Relaxed structures from a DFT study of Mg in place of Ti at the head-to-tail 90° domain wall on (101) in tetragonal PbTiO3

They can include metastable forms and reference structures, such as a clean host or a free molecule. Learned potentials proposed many of the starting structures, and made any amorphous part.

The defect with the wall at one place (MgO156Pb52Ti51, charge -2), relaxed in r2SCAN+rVV10:
260
Lattice="5.7218 7.7498 0 -5.7218 7.7498 0 2.6089 -0.0001 37.0891" pbc="T T T"
O 1.309 1.938 0.369
O -1.538 5.813 0.424
O 1.309 5.813 0.369
O 4.184 5.813 0.424
O -1.538 9.688 0.424
O 1.309 9.688 0.369
O 4.184 9.688 0.424
O 1.309 13.563 0.369
O -0.086 3.876 1.792
O -0.086 7.751 1.792
O 5.636 7.751 1.792
O -0.086 11.625 1.792
Ti -0.283 1.938 2.046
Ti -0.283 5.813 2.046
Ti -0.284 9.688 2.046
Ti -0.284 13.563 2.046
Pb 2.471 3.876 2.178
Pb -3.251 7.75 2.178
Pb 2.471 7.751 2.178
Pb 2.471 11.626 2.178
O 1.263 1.938 3.223
O -1.6 5.813 3.239
O 1.263 5.813 3.222
O 4.122 5.813 3.239
O -1.6 9.688 3.239
O 1.263 9.688 3.223
O 4.122 9.688 3.239
O 1.263 13.563 3.223
O 2.579 3.876 4.639
O -3.143 7.75 4.639
O 2.579 7.751 4.639
O 2.579 11.626 4.639
Ti -3.388 5.813 4.914
Ti 2.334 5.813 4.914
Ti -3.388 9.688 4.914
Ti 2.334 9.688 4.914
Pb -0.645 3.876 5.035
Pb -0.645 7.75 5.035
Pb 5.077 7.751 5.035
Pb -0.645 11.625 5.035
O 1.021 1.938 6.085
O -1.83 5.813 6.081
O 1.021 5.813 6.085
O 3.892 5.813 6.08
O -1.83 9.688 6.081
O 1.021 9.688 6.085
O 3.892 9.688 6.081
O 1.021 13.563 6.085
O -0.527 3.876 7.503
O -0.527 7.751 7.503
O 5.194 7.751 7.503
O -0.527 11.625 7.503
Ti -0.774 1.938 7.782
Ti -0.775 5.813 7.781
Ti -0.774 9.688 7.782
Ti -0.774 13.563 7.781
Pb 1.972 3.875 7.916
Pb -3.75 7.751 7.917
Pb 1.972 7.751 7.916
Pb 1.972 11.626 7.917
O 0.787 1.938 8.941
O -2.089 5.813 8.949
O 0.787 5.813 8.94
O 3.632 5.813 8.947
O -2.089 9.688 8.949
O 0.786 9.688 8.941
O 3.633 9.688 8.949
O 0.786 13.563 8.941
O 2.08 3.875 10.365
O -3.642 7.751 10.367
O 2.08 7.751 10.365
O 2.08 11.625 10.367
Ti 1.839 1.938 10.655
Ti 1.839 5.813 10.653
Ti 1.839 9.688 10.655
Ti 1.838 13.563 10.655
Pb -1.135 3.875 10.797
Pb -1.135 7.751 10.797
Pb 4.587 7.751 10.795
Pb -1.135 11.625 10.795
O 0.517 1.938 11.813
O -2.329 5.813 11.81
O 0.518 5.813 11.811
O 3.395 5.813 11.806
O -2.33 9.689 11.811
O 0.517 9.688 11.813
O 3.392 9.687 11.811
O 0.518 13.563 11.814
O -1.043 3.875 13.235
O -1.043 7.751 13.235
O 4.683 7.75 13.232
O -1.039 11.626 13.232
Ti -1.278 5.813 13.537
Ti 4.448 5.813 13.532
Ti -1.274 9.689 13.538
Ti 4.448 9.687 13.538
Pb 1.476 3.878 13.673
Pb 1.476 7.748 13.673
Pb -4.249 7.756 13.672
Pb 1.473 11.62 13.672
O 0.277 1.936 14.682
O -2.607 5.813 14.689
O 0.272 5.813 14.674
O 3.112 5.813 14.671
O -2.602 9.688 14.688
O 0.277 9.69 14.682
O 3.12 9.688 14.688
O 0.276 13.563 14.683
O 1.572 3.873 16.097
O -4.146 7.752 16.105
O 1.572 7.753 16.097
O 1.576 11.624 16.105
Ti 1.373 1.942 16.413
Ti 1.368 5.813 16.411
Ti 1.373 9.684 16.413
Ti 1.386 13.563 16.392
Pb -1.595 3.863 16.555
Pb 4.112 7.738 16.584
Pb -1.595 7.763 16.555
Pb -1.61 11.638 16.584
O 2.875 5.813 17.521
O 0.04 1.97 17.571
O -2.812 5.813 17.555
O 0.035 5.813 17.588
O -2.816 9.678 17.557
O 0.04 9.656 17.571
O 2.905 9.698 17.557
O 0.068 13.563 17.575
O -1.464 3.891 18.96
O -1.464 7.736 18.96
O 4.292 7.837 18.97
O -1.429 11.539 18.97
Mg 4.149 5.813 19.198
Ti -1.597 5.813 19.259
Ti -1.592 9.689 19.288
Ti 4.13 9.687 19.288
Pb 1.236 3.918 19.392
Pb 1.236 7.708 19.392
Pb 6.797 7.691 19.358
Pb 1.075 11.685 19.358
O -0.133 5.813 20.423
O -0.111 9.658 20.43
O 5.61 9.718 20.43
O 2.739 1.963 20.486
O 2.628 5.813 20.522
O 2.739 9.663 20.486
O 0.031 13.563 20.495
O 2.777 13.563 20.48
O 1.26 3.87 21.876
O 1.26 7.756 21.876
O 7.024 7.768 21.867
O 1.303 11.608 21.867
Ti 1.571 5.813 22.033
Ti 1.472 13.563 22.037
Ti 1.506 1.94 22.08
Ti 1.506 9.686 22.08
Pb -1.242 3.906 22.186
Pb -1.242 7.72 22.186
Pb 4.481 7.718 22.162
Pb -1.24 11.658 22.162
O 2.797 1.957 23.306
O -0.092 5.813 23.275
O 2.828 5.813 23.321
O 5.67 5.813 23.286
O -0.067 9.7 23.272
O 2.797 9.669 23.306
O 5.655 9.676 23.272
O 2.792 13.563 23.292
O 4.325 3.88 24.691
O 4.325 7.746 24.691
O -1.405 7.757 24.693
O 4.317 11.619 24.693
Ti -1.127 5.813 24.898
Ti 4.582 5.813 24.922
Ti -1.132 9.693 24.91
Ti 4.59 9.683 24.91
Pb 1.853 3.88 25
Pb -3.863 7.733 24.99
Pb 1.853 7.746 25
Pb 1.859 11.642 24.99
O 3.01 1.946 26.114
O 0.155 5.813 26.123
O 3.013 5.813 26.125
O 5.877 5.813 26.131
O 0.154 9.686 26.124
O 3.01 9.68 26.114
O 5.876 9.69 26.124
O 3.001 13.563 26.111
O 1.681 3.877 27.539
O 1.681 7.749 27.539
O 7.406 7.752 27.538
O 1.684 11.624 27.538
Ti 1.959 1.937 27.753
Ti 1.956 5.813 27.764
Ti 1.959 9.689 27.753
Ti 1.957 13.563 27.755
Pb -0.777 3.876 27.854
Pb -0.777 7.749 27.854
Pb 4.946 7.752 27.86
Pb -0.776 11.623 27.86
O 3.244 1.938 28.967
O 0.369 5.813 28.953
O 3.243 5.813 28.974
O 6.092 5.813 28.953
O 0.37 9.687 28.951
O 3.244 9.688 28.967
O 6.092 9.688 28.951
O 3.245 13.563 28.967
O 4.782 3.875 30.379
O -0.94 7.75 30.378
O 4.782 7.751 30.379
O 4.781 11.626 30.378
Ti -0.671 5.813 30.61
Ti 5.052 5.813 30.61
Ti -0.669 9.687 30.608
Ti 5.053 9.689 30.608
Pb 2.318 3.874 30.711
Pb -3.404 7.751 30.709
Pb 2.318 7.752 30.711
Pb 2.317 11.625 30.709
O 3.471 1.938 31.798
O 0.627 5.813 31.808
O 3.471 5.813 31.799
O 6.35 5.813 31.809
O 0.628 9.687 31.807
O 3.471 9.688 31.798
O 6.35 9.689 31.807
O 3.47 13.563 31.797
O 2.165 3.875 33.224
O 2.165 7.75 33.224
O 7.886 7.75 33.223
O 2.164 11.625 33.223
Ti 2.417 1.938 33.463
Ti 2.417 5.813 33.464
Ti 2.417 9.688 33.463
Ti 2.416 13.563 33.463
Pb -0.314 3.876 33.566
Pb -0.314 7.75 33.566
Pb 5.408 7.751 33.565
Pb -0.314 11.625 33.565
O 0.846 5.813 34.641
O 6.567 5.813 34.641
O 0.846 9.688 34.641
O 6.568 9.688 34.641
O 3.726 1.938 34.659
O 3.726 5.813 34.66
O 3.726 9.688 34.659
O 3.726 13.563 34.659
O 5.25 3.875 36.05
O -0.472 7.75 36.05
O 5.25 7.75 36.05
O 5.25 11.625 36.05
Ti -0.293 5.813 36.316
Ti 5.428 5.813 36.316
Ti -0.294 9.688 36.316
Ti 5.428 9.688 36.316
Pb 2.685 3.875 36.397
Pb -3.036 7.75 36.397
Pb 2.685 7.751 36.397
Pb 2.686 11.625 36.397
